Relaxed crystal structures

TiTaN (P3m1), relaxed in PBEsol:
{"group": "P3m1", "cell": {"a": 3.015, "c": 4.798}, "sites": [["Ti", "1a", 0, 0, 0], ["Ta", "1b", "1/3", "2/3", 0.4965], ["N", "1c", "2/3", "1/3", 0.7624]]}

TiTaN (P4/nmm), relaxed in PBEsol:
{"group": "P4/nmm", "origin": 2, "cell": {"a": 2.94, "c": 8.625}, "sites": [["Ti", "2c", 0.25, 0.25, 0.1127], ["Ta", "2c", 0.25, 0.25, 0.6289], ["N", "2c", 0.25, 0.25, 0.8718]]}
